Computed properties of CsTlRuCl6 (F-43m)

This crystal was built from KTlRuF6 (F-43m; itself a constructed crystal) by replacing K by Cs, then replacing F by Cl.

How was it computed?
VASP relaxed the cell in r2SCAN, with PBE PAW potentials (Cl, Ru_pv, Cs_sv, Tl_d), a 520 eV cutoff, Gaussian smearing of 0.1 eV. A copy was also relaxed with PBEsol (GPAW) and the machine-learned potential SevenNet-l3i5.

Computing times, on virtual CPUs of a shared Intel Xeon server
Method | k-points | One run
r2SCAN (VASP) | 7×7×7 | not given
r2SCAN (GPAW) | 7×7×7 | 4.7 min on 8 CPUs
PBEsol (GPAW) | 7×7×7 | 5.4 min on 2 CPUs
TM (VASP) | 7×7×7 | not given
SevenNet-l3i5 | n/a | under 1 s on 1 CPU
PBEsol+DMFT (w2dynamics) | 6×6×6 | not given
One run is the wall time to compute the 9-atom cell from scratch, at fixed geometry with those k-points, plus any analysis of its bands, orbitals and charges, which differs between methods. DMFT's k-points and times are for primitive cells, which can have fewer atoms, and one run covers its bands and all the iterations of its loop.

r2SCAN often misses the gap of magnetic compounds like this one. The density of states is a broadened average over interpolated bands, and can be 20% or more from the value at the Fermi level itself. The spins were started parallel, and another order may lie lower.

Where are the atoms?
Cubic, F-43m (No. 216), with a = 10.020 Å
Cl 24g (0.0167, 1/4, 1/4)
Cs 4a (0, 0, 0)
Ru 4c (1/4, 1/4, 1/4)
Tl 4b (0, 0, 1/2)

What does the calculation predict?
Property | r2SCAN | PBEsol | SevenNet-l3i5
Formation energy (eV/atom) | −1.251 | −1.072 | −1.062
Spin moment per atom (μB) | 0.22 | 0.22 | n/a
Volume per atom (Å³) | 27.94 | 26.45 | 29.97
Density of states at E_F (states/eV per atom) | 0.75 | 0.68 | n/a

It has no band gap in r2SCAN, and the states at the Fermi level are mainly Ru d. The hybrid HSE06 in the program VASP has no result, as it failed a test of convergence. Dynamical mean-field theory (PBEsol+DMFT in w2dynamics; U = 4.8 eV and J = 0.62 eV on Ru d; a static U of 4 eV on Cl p) describes the paramagnet at 600 K. Such results depend on U and J, and a gap is typically 0.6 eV off. The paramagnet is an insulator, whose states are 60% Ru d just below the gap and 78% just above. It has a gap of about 0.7 eV and unscreened d moments of up to 1.7 μB.

What is known of its stability?
At 0 K, SevenNet-l3i5 finds a vibration that is very soft or unstable.